Relaxed structures from a DFT study of Sn at the coincidence interface of Mo(001) with TiN(001)

They can include metastable forms and reference structures, such as a clean host or a free molecule. Learned potentials proposed many of the starting structures, and made any amorphous part.

A periodic cell (Mo73N36SnTi36), relaxed in r2SCAN with the first 26 atoms held:
146
Lattice="6.3013 6.3013 0 -6.3013 6.3013 0 -0.3913 -0.3913 23.6406" pbc="T T T"
Ti 0.128 2.231 19.224
N -2.032 6.373 19.151
Ti 2.118 4.221 19.257
N -4.114 4.291 19.339
Ti 0.077 6.375 19.267
Ti -2.03 8.482 19.267
Ti 2.101 8.51 19.252
Ti 0.106 10.506 19.252
Ti -2.035 4.213 19.351
N 0.045 4.298 19.352
N 4.235 4.281 19.358
N 2.178 6.338 19.358
Ti -4.191 6.37 19.351
Ti 4.269 6.372 19.354
N 0.043 8.448 19.354
N -4.107 8.45 19.352
N 0.029 0.049 19.465
N -2.054 2.132 19.465
Mo -3.588 4.816 21.495
Mo -0.289 4.812 21.5
Mo 2.977 5.08 21.509
Mo -3.592 8.115 21.5
Mo -0.277 8.128 21.508
Mo -0.518 1.585 21.584
Mo 3.044 7.966 21.555
Mo -0.438 11.449 21.555
Mo 0.068 2.171 0.983
Mo -3.087 5.318 0.967
Mo 0.055 5.323 0.962
Mo 3.194 5.297 0.97
Mo -3.079 8.459 0.963
Mo 0.049 8.453 0.961
Mo 3.191 8.469 0.984
Mo 0.065 11.595 0.984
Mo -1.519 3.744 2.505
Mo 1.634 3.737 2.496
Mo -4.662 6.885 2.505
Mo -1.517 6.887 2.492
Mo 1.625 6.885 2.51
Mo -1.519 10.029 2.509
Mo 1.631 10.035 2.519
Mo 4.781 6.884 2.551
Mo 0.058 2.162 4.105
Mo -3.093 5.312 4.116
Mo 0.057 5.319 4.107
Mo 3.207 5.309 4.117
Mo -3.086 8.461 4.108
Mo 0.056 8.461 4.113
Mo 3.2 8.462 4.116
Mo 0.058 11.604 4.116
Mo -1.523 3.74 5.631
Mo 1.639 3.742 5.626
Mo -4.665 6.881 5.63
Mo 4.776 6.88 5.647
Mo -1.518 6.887 5.676
Mo 1.634 6.887 5.678
Mo -1.517 10.038 5.679
Mo 1.631 10.036 5.682
Mo 0.06 2.162 7.187
Mo -3.09 5.313 7.248
Mo 3.209 5.31 7.247
Mo 0.056 8.46 7.233
Mo 0.058 5.356 7.256
Mo -3.048 8.462 7.255
Mo 3.164 8.462 7.256
Mo 0.059 11.57 7.256
Mo -1.47 3.692 8.642
Mo 1.593 3.694 8.637
Mo -4.712 6.932 8.64
Mo 4.829 6.932 8.648
Mo -1.588 6.817 8.866
Mo 1.704 6.814 8.86
Mo -1.592 10.109 8.862
Mo 1.709 10.111 8.861
Mo 0.062 8.467 10.022
Sn 0.064 2.166 10.5
Mo 0.062 5.677 10.612
Mo -2.742 8.464 10.602
Mo 2.839 8.459 10.614
Mo 0.056 11.242 10.616
Mo -2.185 4.394 10.987
Mo 2.295 4.402 10.991
Mo -4.013 6.217 10.989
Mo 4.124 6.223 10.996
Ti 0.06 8.463 12.58
N 0.058 6.346 12.829
N -2.06 8.462 12.825
N 2.175 8.459 12.845
N 0.055 10.578 12.847
Ti 0.057 0.12 13.009
Ti -1.984 2.161 13.009
N 0.053 2.156 13.035
Ti 2.097 2.162 13.011
Ti -4.204 4.199 13.009
Ti 0.059 4.2 13.011
N -2.05 4.268 13.018
N 2.166 4.268 13.028
N -4.138 6.355 13.019
Ti -1.982 6.423 12.993
Ti 2.1 6.421 13.009
N 4.252 6.355 13.032
Ti -1.984 10.502 13.007
Ti -2.039 4.255 15.045
Ti -4.15 6.364 15.045
N -2.046 6.359 15.041
Ti 0.06 6.39 15.048
Ti -2.014 8.465 15.048
N 0.059 8.463 15.035
N -2.057 2.16 15.106
N -4.14 4.264 15.072
N 0.055 4.277 15.093
Ti 2.153 4.256 15.063
N 4.258 4.265 15.073
N -6.244 6.347 15.107
N 2.162 6.362 15.073
Ti 4.265 6.366 15.063
N -4.128 8.46 15.092
Ti 2.129 8.464 15.075
Ti 0.058 10.534 15.074
Ti 0.058 2.161 15.167
N 0.056 2.16 17.215
Ti -4.127 4.278 17.184
N -2.045 4.251 17.212
Ti 0.038 4.287 17.202
N 2.159 4.263 17.189
Ti 4.261 4.287 17.203
N -4.154 6.36 17.212
Ti -2.05 6.355 17.188
N 0.065 6.366 17.182
Ti 2.182 6.364 17.202
N 4.262 6.366 17.23
Ti -4.119 8.442 17.201
Ti 0.046 8.45 17.206
N -2.039 8.47 17.182
N 2.157 8.463 17.185
N 0.059 10.562 17.185
Ti 0.042 0.053 17.252
Ti -2.051 2.144 17.252
Mo -1.912 6.494 22.937
Mo 1.242 3.345 22.978
Mo -1.908 3.369 23.017
Mo -5.037 6.497 23.016
Mo 1.222 6.498 22.98
Mo -1.906 9.628 22.98
Mo 1.233 9.637 22.991
Mo 4.384 6.488 23.164

A periodic cell (Mo73N36SnTi36), relaxed in r2SCAN with the first 26 atoms held:
146
Lattice="6.3013 6.3013 0 -6.3013 6.3013 0 -0.3913 -0.3913 23.6406" pbc="T T T"
Ti 0.128 2.231 19.224
N -2.032 6.373 19.151
Ti 2.118 4.221 19.257
N -4.114 4.291 19.339
Ti 0.077 6.375 19.267
Ti -2.03 8.482 19.267
Ti 2.101 8.51 19.252
Ti 0.106 10.506 19.252
Ti -2.035 4.213 19.351
N 0.045 4.298 19.352
N 4.235 4.281 19.358
N 2.178 6.338 19.358
Ti -4.191 6.37 19.351
Ti 4.269 6.372 19.354
N 0.043 8.448 19.354
N -4.107 8.45 19.352
N 0.029 0.049 19.465
N -2.054 2.132 19.465
Mo -3.588 4.816 21.495
Mo -0.289 4.812 21.5
Mo 2.977 5.08 21.509
Mo -3.592 8.115 21.5
Mo -0.277 8.128 21.508
Mo -0.518 1.585 21.584
Mo 3.044 7.966 21.555
Mo -0.438 11.449 21.555
Mo 0.063 2.176 0.975
Mo -3.092 5.321 0.963
Mo 0.051 5.326 0.958
Mo 3.189 5.301 0.963
Mo -3.086 8.464 0.959
Mo 0.043 8.457 0.962
Mo 3.187 8.472 0.981
Mo 0.06 11.599 0.979
Mo -1.526 3.749 2.506
Mo 1.626 3.744 2.498
Mo -4.668 6.89 2.496
Mo -1.523 6.893 2.485
Mo 1.619 6.89 2.506
Mo -1.527 10.035 2.502
Mo 1.622 10.04 2.511
Mo 4.773 6.89 2.553
Mo 0.049 2.17 4.087
Mo -3.101 5.318 4.104
Mo 0.048 5.327 4.104
Mo 3.195 5.318 4.104
Mo -3.094 8.47 4.105
Mo 0.049 8.465 4.119
Mo 3.189 8.468 4.114
Mo 0.048 11.608 4.112
Mo -1.538 3.752 5.636
Mo 1.634 3.758 5.638
Mo -4.675 6.888 5.614
Mo -1.531 6.894 5.651
Mo 1.624 6.892 5.672
Mo 4.757 6.882 5.655
Mo -1.526 10.044 5.66
Mo 1.623 10.046 5.658
Mo 0.028 2.19 7.141
Mo -3.094 5.312 7.231
Mo 3.194 5.321 7.245
Mo -3.07 8.47 7.245
Mo 0.046 8.468 7.249
Mo 0.048 11.59 7.244
Mo 0.048 5.359 7.254
Mo 3.159 8.468 7.254
Mo -4.83 7.05 8.578
Mo -1.408 3.628 8.72
Mo 1.499 3.622 8.729
Mo 4.899 7.02 8.733
Mo -1.592 6.811 8.797
Mo 1.708 10.113 8.794
Mo -1.634 10.153 8.799
Mo 1.74 6.778 8.862
Mo 0.095 8.425 10.024
Mo 0.002 2.208 10.517
Mo 0.041 5.735 10.668
Mo 2.784 8.485 10.667
Mo -2.534 8.592 10.71
Mo -0.068 11.056 10.71
Sn -3.948 6.168 10.815
Mo -2.073 4.285 11.027
Mo 2.293 4.395 10.999
Mo 4.127 6.227 11.004
Ti 0.065 8.462 12.602
N 0.053 6.343 12.85
N 0.074 2.139 12.879
N -2.04 8.462 12.873
N 2.179 8.466 12.865
N 0.057 10.562 12.887
Ti 0.081 0.098 12.998
Ti -1.97 2.146 12.988
Ti 2.117 2.138 13.007
Ti -4.186 4.25 13.008
Ti 0.073 4.187 12.989
N 2.16 4.267 13.036
Ti -2.028 6.405 12.998
Ti 2.103 6.42 13.017
N 4.254 6.361 13.04
Ti -1.995 10.516 13.018
N -2.033 4.252 13.052
N -4.161 6.377 13.134
Ti 0.061 6.381 15.046
Ti -2.013 8.46 15.042
N 0.064 8.459 15.034
N -2.048 2.159 15.097
Ti 0.063 2.156 15.114
N -4.138 4.255 15.082
Ti -2.041 4.255 15.057
N 0.059 4.267 15.085
Ti 2.157 4.259 15.075
N 4.262 4.261 15.083
N -6.246 6.348 15.103
Ti -4.14 6.353 15.122
N -2.037 6.357 15.054
N 2.161 6.363 15.078
Ti 4.261 6.366 15.077
N -4.128 8.462 15.088
Ti 2.14 8.465 15.072
Ti 0.062 10.534 15.067
N 0.058 2.159 17.195
N -2.042 4.247 17.212
Ti -4.124 4.271 17.201
Ti 0.041 4.28 17.203
N 2.16 4.262 17.189
Ti 4.261 4.291 17.214
N -4.154 6.359 17.237
Ti -2.041 6.353 17.197
N 0.068 6.365 17.185
Ti 2.184 6.363 17.2
N 4.262 6.366 17.23
Ti -4.122 8.445 17.201
Ti 0.049 8.448 17.207
N -2.037 8.47 17.183
N 2.159 8.46 17.186
N 0.06 10.56 17.185
Ti 0.036 0.055 17.255
Ti -2.044 2.14 17.253
Mo -1.916 6.496 22.933
Mo 1.239 3.347 22.979
Mo -1.912 3.371 23.017
Mo -5.04 6.498 23.015
Mo 1.22 6.5 22.978
Mo -1.909 9.629 22.978
Mo 1.229 9.639 22.986
Mo 4.38 6.49 23.166

A slab (Mo73N36SnTi36), relaxed in r2SCAN with the first 26 atoms held:
146
Lattice="6.3013 6.3013 0 -6.3013 6.3013 0 0 0 35.49" pbc="T T F"
Ti 0.128 2.231 12.841
N -2.032 6.373 12.768
Ti 2.118 4.221 12.874
Ti 0.077 6.375 12.884
Ti -2.03 8.482 12.884
Ti 2.101 8.51 12.869
Ti 0.106 10.506 12.869
Ti -2.035 4.213 12.968
N -4.114 4.291 12.956
N 0.045 4.298 12.969
N 4.235 4.281 12.975
N 2.178 6.338 12.975
Ti -4.191 6.37 12.968
Ti 4.269 6.372 12.971
N 0.043 8.448 12.971
N -4.107 8.45 12.969
N 0.029 0.049 13.082
N -2.054 2.132 13.082
Mo -3.588 4.816 15.112
Mo -0.289 4.812 15.117
Mo 2.977 5.08 15.126
Mo -3.592 8.115 15.117
Mo -0.277 8.128 15.126
Mo -0.518 1.585 15.201
Mo 3.044 7.966 15.172
Mo -0.438 11.449 15.172
N 0.052 2.156 6.526
N -2.043 4.259 6.495
N 2.16 4.264 6.509
N -4.146 6.362 6.495
N 0.057 6.361 6.499
N 4.257 6.361 6.512
N -2.044 8.463 6.498
N 2.162 8.458 6.517
N 0.053 10.567 6.517
Ti 0.056 0.059 6.685
Ti -2.045 2.161 6.684
Ti 2.158 2.158 6.675
Ti -4.143 4.263 6.677
Ti 0.055 4.262 6.675
Ti 4.256 4.261 6.678
Ti -2.044 6.361 6.652
Ti 2.158 6.36 6.679
Ti 0.056 8.46 6.673
N -2.045 6.361 8.646
N 0.056 0.06 8.691
N -2.043 2.16 8.691
Ti 0.06 2.164 8.717
N 2.158 2.157 8.674
N -4.142 4.264 8.68
Ti -2.045 4.257 8.668
N 0.053 4.262 8.674
Ti 2.15 4.254 8.69
N 4.259 4.261 8.678
Ti -4.149 6.361 8.668
Ti 0.061 6.362 8.676
N 2.157 6.363 8.679
Ti 4.259 6.363 8.692
Ti -2.043 8.465 8.676
N 0.055 8.46 8.669
Ti 2.152 8.468 8.702
Ti 0.062 10.557 8.701
Ti 0.039 0.058 10.83
Ti -2.046 2.143 10.833
N 0.057 2.161 10.809
N -2.043 4.249 10.832
Ti -4.12 4.285 10.791
Ti 0.038 4.279 10.782
N 2.155 4.259 10.808
Ti 4.254 4.294 10.808
Ti -2.057 6.348 10.798
N -4.156 6.362 10.831
N 0.064 6.363 10.81
Ti 2.19 6.358 10.807
Ti -4.126 8.443 10.782
N -2.042 8.47 10.81
Ti 0.046 8.452 10.77
N 2.158 8.463 10.813
N 0.058 10.563 10.813
N 4.263 6.367 10.853
Mo 1.242 3.345 16.614
Mo -1.914 6.489 16.565
Mo 1.224 6.497 16.613
Mo -1.907 9.627 16.614
Mo 1.232 9.636 16.626
Mo -1.909 3.364 16.655
Mo -5.04 6.495 16.655
Mo 4.383 6.485 16.807
Mo -3.48 4.923 18.234
Mo -0.338 4.929 18.23
Mo 2.802 4.905 18.235
Mo -3.476 8.067 18.229
Mo -0.344 8.06 18.228
Mo 2.795 8.077 18.248
Mo -0.326 11.2 18.249
Mo -0.325 1.778 18.257
Mo -1.912 3.348 19.807
Mo 1.24 3.34 19.794
Mo -5.054 6.489 19.811
Mo -1.911 6.491 19.768
Mo 1.231 6.488 19.794
Mo -1.915 9.632 19.793
Mo 1.237 9.64 19.809
Mo 4.39 6.488 19.853
Mo -0.335 1.766 21.389
Mo -3.487 4.916 21.378
Mo -0.337 4.917 21.381
Mo 2.814 4.913 21.385
Mo -3.486 8.065 21.378
Mo -0.34 8.064 21.375
Mo 2.815 8.067 21.383
Mo -0.334 11.215 21.386
Mo 1.239 3.336 22.941
Mo -1.913 6.487 22.944
Mo -1.914 3.336 22.961
Mo -5.064 6.48 22.98
Mo 1.24 6.493 22.973
Mo 4.39 6.487 22.972
Mo -1.909 9.639 22.957
Mo 1.239 9.636 22.983
Mo -0.346 1.763 24.53
Mo -3.49 4.9 24.522
Mo -0.344 4.93 24.528
Mo 2.821 4.927 24.527
Mo -3.474 8.062 24.53
Mo -0.328 8.07 24.519
Mo 2.805 8.071 24.516
Mo -0.331 11.2 24.523
Mo -1.925 3.326 26.116
Mo 1.238 3.351 26.065
Mo -1.904 6.477 26.115
Mo 4.38 6.477 26.129
Mo -1.899 9.626 26.113
Mo -5.062 6.467 26.162
Mo 1.239 6.513 26.168
Mo 1.242 9.644 26.192
Mo -0.506 7.999 27.538
Mo 2.958 8.023 27.528
Mo -0.332 1.858 27.61
Mo 2.746 4.849 27.592
Mo -0.272 4.864 27.593
Mo -3.432 4.992 27.566
Mo -3.481 8.158 27.612
Mo -0.374 11.28 27.562
Mo 1.238 3.286 28.989
Sn -5.062 6.535 29.321

A slab (Mo73N36SnTi36), relaxed in r2SCAN with the first 26 atoms held:
146
Lattice="6.3013 6.3013 0 -6.3013 6.3013 0 0 0 35.49" pbc="T T F"
Ti 0.128 2.231 12.841
N -2.032 6.373 12.768
Ti 2.118 4.221 12.874
Ti 0.077 6.375 12.884
Ti -2.03 8.482 12.884
Ti 2.101 8.51 12.869
Ti 0.106 10.506 12.869
Ti -2.035 4.213 12.968
N -4.114 4.291 12.956
N 0.045 4.298 12.969
N 4.235 4.281 12.975
N 2.178 6.338 12.975
Ti -4.191 6.37 12.968
Ti 4.269 6.372 12.971
N 0.043 8.448 12.971
N -4.107 8.45 12.969
N 0.029 0.049 13.082
N -2.054 2.132 13.082
Mo -3.588 4.816 15.112
Mo -0.289 4.812 15.117
Mo 2.977 5.08 15.126
Mo -3.592 8.115 15.117
Mo -0.277 8.128 15.126
Mo -0.518 1.585 15.201
Mo 3.044 7.966 15.172
Mo -0.438 11.449 15.172
N 0.052 2.156 6.526
N -2.043 4.259 6.495
N 2.161 4.264 6.509
N -4.146 6.362 6.495
N 0.057 6.362 6.499
N 4.258 6.361 6.512
N -2.044 8.463 6.498
N 2.162 8.458 6.517
N 0.053 10.567 6.517
Ti 0.056 0.059 6.684
Ti -2.045 2.161 6.684
Ti 2.158 2.158 6.675
Ti -4.143 4.263 6.677
Ti 0.055 4.262 6.675
Ti 4.256 4.261 6.678
Ti -2.044 6.361 6.652
Ti 2.158 6.361 6.679
Ti 0.055 8.46 6.673
N -2.045 6.361 8.646
N 0.056 0.06 8.691
N -2.043 2.16 8.691
Ti 0.06 2.165 8.718
N 2.158 2.157 8.674
N -4.142 4.264 8.68
Ti -2.045 4.257 8.667
N 0.053 4.263 8.674
Ti 2.15 4.254 8.69
N 4.259 4.261 8.678
Ti -4.149 6.361 8.668
Ti 0.061 6.362 8.676
N 2.157 6.363 8.679
Ti 4.259 6.363 8.691
Ti -2.043 8.466 8.676
N 0.055 8.46 8.669
Ti 2.151 8.468 8.702
Ti 0.062 10.557 8.701
Ti 0.04 0.058 10.83
Ti -2.046 2.143 10.833
N 0.057 2.162 10.809
N -2.044 4.249 10.831
Ti -4.121 4.285 10.79
Ti 0.038 4.279 10.782
N 2.156 4.259 10.807
Ti 4.254 4.294 10.809
Ti -2.057 6.348 10.798
N -4.156 6.362 10.831
N 0.064 6.363 10.81
Ti 2.19 6.358 10.807
Ti -4.126 8.443 10.782
N -2.042 8.47 10.81
Ti 0.047 8.452 10.768
N 2.158 8.463 10.813
N 0.058 10.563 10.813
N 4.263 6.367 10.853
Mo 1.24 3.346 16.612
Mo -1.914 6.49 16.561
Mo 1.222 6.498 16.609
Mo -1.907 9.626 16.606
Mo 1.231 9.636 16.619
Mo -1.911 3.365 16.651
Mo -5.042 6.495 16.651
Mo 4.382 6.487 16.804
Mo -3.483 4.925 18.235
Mo -0.339 4.928 18.226
Mo 2.799 4.905 18.233
Mo -3.478 8.067 18.228
Mo -0.345 8.06 18.234
Mo 2.795 8.077 18.244
Mo -0.329 11.201 18.247
Mo -0.328 1.777 18.257
Mo 1.236 3.341 19.79
Mo -1.915 3.351 19.8
Mo -5.059 6.491 19.797
Mo -1.914 6.494 19.761
Mo 1.228 6.489 19.789
Mo -1.918 9.635 19.78
Mo 1.235 9.642 19.797
Mo 4.387 6.491 19.851
Mo -0.344 1.768 21.391
Mo -3.49 4.916 21.386
Mo -0.343 4.92 21.377
Mo 2.807 4.913 21.387
Mo -3.488 8.066 21.379
Mo -0.342 8.066 21.402
Mo 2.809 8.067 21.378
Mo -0.342 11.213 21.387
Mo 1.232 3.343 22.947
Mo -5.07 6.487 22.947
Mo -1.916 6.493 22.933
Mo -1.916 9.639 22.939
Mo -1.923 3.34 22.956
Mo 1.23 6.498 22.967
Mo 4.38 6.49 22.973
Mo 1.229 9.635 22.969
Mo -0.368 1.766 24.531
Mo -3.49 4.904 24.514
Mo -0.35 4.925 24.517
Mo 2.808 4.926 24.513
Mo -3.475 8.066 24.516
Mo 2.804 8.066 24.496
Mo -0.35 11.207 24.517
Mo -0.333 8.065 24.58
Mo 1.228 3.337 26.075
Mo -5.074 6.49 26.075
Mo -1.943 6.46 26.086
Mo 1.262 6.466 26.128
Mo -1.942 9.671 26.087
Mo 1.264 9.664 26.127
Mo -1.931 3.329 26.161
Mo 4.37 6.502 26.163
Mo 2.856 8.067 27.513
Mo -0.261 1.77 27.64
Mo 2.752 4.805 27.595
Mo -0.298 4.854 27.601
Mo -3.543 5.018 27.599
Mo -0.294 11.281 27.601
Mo -3.555 8.061 27.671
Sn -0.387 8.066 27.936
Mo 1.239 3.359 28.979
Mo -5.055 6.471 28.976

A slab (Mo74N36SnTi36), relaxed in r2SCAN with the first 26 atoms held:
147
Lattice="6.3013 6.3013 0 -6.3013 6.3013 0 0 0 35.49" pbc="T T F"
Ti 0.128 2.231 12.841
N -2.032 6.373 12.768
Ti 2.118 4.221 12.874
Ti 0.077 6.375 12.884
Ti -2.03 8.482 12.884
Ti 2.101 8.51 12.869
Ti 0.106 10.506 12.869
Ti -2.035 4.213 12.968
N -4.114 4.291 12.956
N 0.045 4.298 12.969
N 4.235 4.281 12.975
N 2.178 6.338 12.975
Ti -4.191 6.37 12.968
Ti 4.269 6.372 12.971
N 0.043 8.448 12.971
N -4.107 8.45 12.969
N 0.029 0.049 13.082
N -2.054 2.132 13.082
Mo -3.588 4.816 15.112
Mo -0.289 4.812 15.117
Mo 2.977 5.08 15.126
Mo -3.592 8.115 15.117
Mo -0.277 8.128 15.126
Mo -0.518 1.585 15.201
Mo 3.044 7.966 15.172
Mo -0.438 11.449 15.172
N 0.052 2.157 6.526
N -2.043 4.259 6.494
N 2.161 4.264 6.509
N -4.146 6.362 6.495
N 0.057 6.362 6.498
N 4.258 6.361 6.512
N -2.044 8.463 6.499
N 2.162 8.458 6.517
N 0.052 10.567 6.517
Ti 0.055 0.06 6.684
Ti -2.045 2.162 6.684
Ti 2.158 2.158 6.675
Ti -4.143 4.263 6.677
Ti 0.055 4.262 6.675
Ti 4.256 4.262 6.678
Ti -2.044 6.361 6.652
Ti 2.157 6.361 6.678
Ti 0.055 8.461 6.673
N -2.044 6.361 8.646
N 0.056 0.061 8.691
N -2.043 2.16 8.691
Ti 0.06 2.164 8.717
N -4.142 4.264 8.68
Ti -2.045 4.257 8.668
N 0.053 4.262 8.674
Ti 2.15 4.254 8.69
N 4.258 4.261 8.678
Ti -4.149 6.361 8.668
Ti 0.061 6.362 8.676
N 2.157 6.363 8.679
Ti 4.259 6.363 8.691
N -4.143 8.458 8.674
Ti -2.043 8.465 8.676
N 0.055 8.46 8.669
Ti 2.152 8.468 8.701
Ti 0.062 10.556 8.701
Ti 0.039 0.058 10.83
Ti -2.046 2.143 10.833
N 0.057 2.161 10.809
N -2.043 4.249 10.831
Ti -4.121 4.285 10.79
Ti 0.038 4.279 10.782
N 2.155 4.259 10.807
Ti 4.254 4.294 10.809
Ti -2.057 6.348 10.798
N -4.156 6.362 10.831
N 0.064 6.363 10.81
Ti 2.19 6.358 10.807
Ti -4.126 8.443 10.782
N -2.042 8.47 10.811
Ti 0.046 8.452 10.769
N 2.158 8.463 10.813
N 0.058 10.563 10.813
N 4.263 6.367 10.853
Mo 1.24 3.348 16.613
Mo -1.915 6.492 16.564
Mo 1.222 6.5 16.614
Mo -1.909 9.629 16.61
Mo 1.231 9.639 16.625
Mo -1.911 3.367 16.651
Mo -5.041 6.497 16.652
Mo 4.382 6.488 16.806
Mo -3.484 4.924 18.234
Mo -0.341 4.93 18.23
Mo 2.799 4.906 18.233
Mo -3.478 8.068 18.231
Mo -0.346 8.062 18.229
Mo 2.793 8.078 18.248
Mo -0.328 1.779 18.258
Mo -0.33 11.201 18.25
Mo 1.236 3.346 19.792
Mo -1.916 3.353 19.801
Mo -5.058 6.494 19.798
Mo -1.916 6.497 19.767
Mo 1.227 6.493 19.797
Mo -1.918 9.638 19.785
Mo 1.234 9.645 19.806
Mo 4.385 6.495 19.852
Mo -0.343 1.769 21.394
Mo -3.49 4.916 21.381
Mo -0.341 4.919 21.381
Mo 2.807 4.915 21.385
Mo -3.49 8.068 21.385
Mo -0.345 8.066 21.376
Mo 2.807 8.068 21.386
Mo -0.343 11.216 21.389
Mo 1.233 3.351 22.944
Mo -5.071 6.494 22.946
Mo -1.918 6.495 22.947
Mo -1.92 9.646 22.946
Mo -1.917 3.343 22.951
Mo 1.233 6.502 22.983
Mo 4.382 6.495 22.972
Mo 1.232 9.643 22.978
Mo -0.362 1.768 24.532
Mo -3.489 4.902 24.526
Mo -0.353 4.923 24.534
Mo 2.814 4.919 24.532
Mo -3.473 8.067 24.533
Mo -0.343 8.069 24.521
Mo 2.802 8.07 24.522
Mo -0.347 11.202 24.526
Mo -1.932 3.345 26.113
Mo 1.233 3.348 26.072
Mo -5.069 6.479 26.067
Mo -1.925 6.506 26.13
Mo 4.386 6.507 26.135
Mo -1.905 9.644 26.111
Mo 1.23 6.508 26.166
Mo 1.231 9.632 26.175
Mo -0.362 4.819 27.61
Mo 2.818 4.81 27.609
Mo -3.531 4.989 27.583
Mo -0.441 8.037 27.568
Mo 2.891 8.04 27.566
Mo -0.307 11.294 27.585
Mo -0.278 1.76 27.653
Mo -3.557 8.056 27.654
Mo 1.229 3.4 29.001
Mo -5.073 6.514 28.972
Sn 1.233 6.455 29.278

A slab (Mo74N36SnTi36), relaxed in r2SCAN with the first 26 atoms held:
147
Lattice="6.3013 6.3013 0 -6.3013 6.3013 0 0 0 35.49" pbc="T T F"
Ti 0.128 2.231 12.841
N -2.032 6.373 12.768
Ti 2.118 4.221 12.874
Ti 0.077 6.375 12.884
Ti -2.03 8.482 12.884
Ti 2.101 8.51 12.869
Ti 0.106 10.506 12.869
Ti -2.035 4.213 12.968
N -4.114 4.291 12.956
N 0.045 4.298 12.969
N 4.235 4.281 12.975
N 2.178 6.338 12.975
Ti -4.191 6.37 12.968
Ti 4.269 6.372 12.971
N 0.043 8.448 12.971
N -4.107 8.45 12.969
N 0.029 0.049 13.082
N -2.054 2.132 13.082
Mo -3.588 4.816 15.112
Mo -0.289 4.812 15.117
Mo 2.977 5.08 15.126
Mo -3.592 8.115 15.117
Mo -0.277 8.128 15.126
Mo -0.518 1.585 15.201
Mo 3.044 7.966 15.172
Mo -0.438 11.449 15.172
Sn 0.057 10.563 4.448
N 0.051 2.16 6.53
N -2.044 4.262 6.495
N 2.158 4.266 6.513
N -4.132 6.379 6.537
N 0.056 6.365 6.498
N 4.241 6.379 6.549
N -2.061 8.451 6.54
Ti 0.051 0.111 6.605
Ti -4.098 4.269 6.606
Ti 4.207 4.267 6.602
Ti 0.051 8.417 6.6
N 2.176 8.446 6.56
N 0.053 10.569 6.636
Ti -2.053 2.162 6.686
Ti 0.051 4.267 6.684
Ti -2.048 6.367 6.657
Ti 2.159 6.369 6.681
Ti -4.139 8.458 6.678
N 0.055 8.465 8.648
N 0.056 0.063 8.668
N -2.046 2.161 8.691
Ti 0.058 2.163 8.727
N 2.159 2.158 8.675
N -4.145 4.265 8.659
Ti -2.04 4.259 8.677
N 0.055 4.26 8.679
Ti 2.148 4.257 8.7
N 4.256 4.263 8.656
Ti -4.158 6.355 8.674
N -2.047 6.364 8.65
Ti 0.059 6.362 8.684
N 2.157 6.366 8.68
Ti 4.266 6.356 8.697
Ti -2.034 8.476 8.681
Ti 2.141 8.478 8.707
Ti 0.056 10.565 8.662
Ti -2.047 2.141 10.833
N 0.057 2.16 10.81
N -2.047 4.249 10.833
Ti -4.12 4.286 10.808
Ti 0.035 4.284 10.765
N 2.158 4.259 10.809
Ti 4.257 4.298 10.827
N -4.159 6.362 10.835
Ti -2.058 6.35 10.799
N 0.065 6.367 10.811
Ti 2.193 6.36 10.809
Ti -4.124 8.441 10.781
N -2.042 8.474 10.813
Ti 0.044 8.453 10.789
N 2.158 8.465 10.815
N 0.057 10.564 10.796
Ti 0.037 0.054 10.851
N 4.264 6.366 10.856
Mo 1.241 3.347 16.615
Mo -1.915 6.492 16.564
Mo 1.222 6.498 16.614
Mo -1.908 9.629 16.611
Mo 1.231 9.637 16.627
Mo -1.91 3.366 16.653
Mo -5.041 6.496 16.652
Mo 4.381 6.488 16.805
Mo -3.483 4.925 18.235
Mo -0.34 4.931 18.23
Mo 2.799 4.907 18.233
Mo -3.477 8.068 18.232
Mo -0.346 8.061 18.228
Mo 2.793 8.079 18.247
Mo -0.328 1.779 18.259
Mo -0.329 11.201 18.251
Mo 1.237 3.344 19.794
Mo -1.914 3.352 19.805
Mo -5.057 6.493 19.801
Mo -1.915 6.495 19.77
Mo 1.228 6.491 19.797
Mo -1.918 9.637 19.789
Mo 1.235 9.644 19.808
Mo 4.387 6.493 19.854
Mo -0.34 1.769 21.393
Mo -3.49 4.918 21.383
Mo -0.341 4.92 21.381
Mo 2.808 4.916 21.385
Mo -3.49 8.068 21.385
Mo -0.345 8.067 21.376
Mo 2.81 8.069 21.384
Mo -0.339 11.217 21.391
Mo 1.234 3.345 22.944
Mo -5.068 6.492 22.945
Mo -1.918 3.342 22.961
Mo -1.916 6.493 22.951
Mo 1.235 6.496 22.978
Mo 4.384 6.493 22.976
Mo -1.916 9.644 22.955
Mo 1.234 9.641 22.98
Mo -0.362 1.769 24.529
Mo -3.488 4.903 24.529
Mo -0.346 4.935 24.528
Mo 2.81 4.931 24.526
Mo -3.469 8.067 24.529
Mo -0.333 8.067 24.511
Mo 2.798 8.069 24.512
Mo -0.344 11.203 24.528
Mo -1.939 3.333 26.144
Mo 1.234 3.353 26.066
Mo -5.068 6.481 26.066
Mo -1.898 6.502 26.14
Mo 4.361 6.502 26.145
Mo -1.895 9.633 26.138
Mo 1.232 6.511 26.177
Mo 1.234 9.626 26.179
Mo -0.472 8.067 27.527
Mo 2.925 8.068 27.525
Mo -0.252 1.771 27.65
Mo -0.275 4.828 27.594
Mo 2.738 4.815 27.596
Mo -3.56 5.012 27.596
Mo -3.578 8.067 27.649
Mo -0.274 11.316 27.597
Mo 1.231 3.359 28.993
Mo -5.067 6.479 28.991
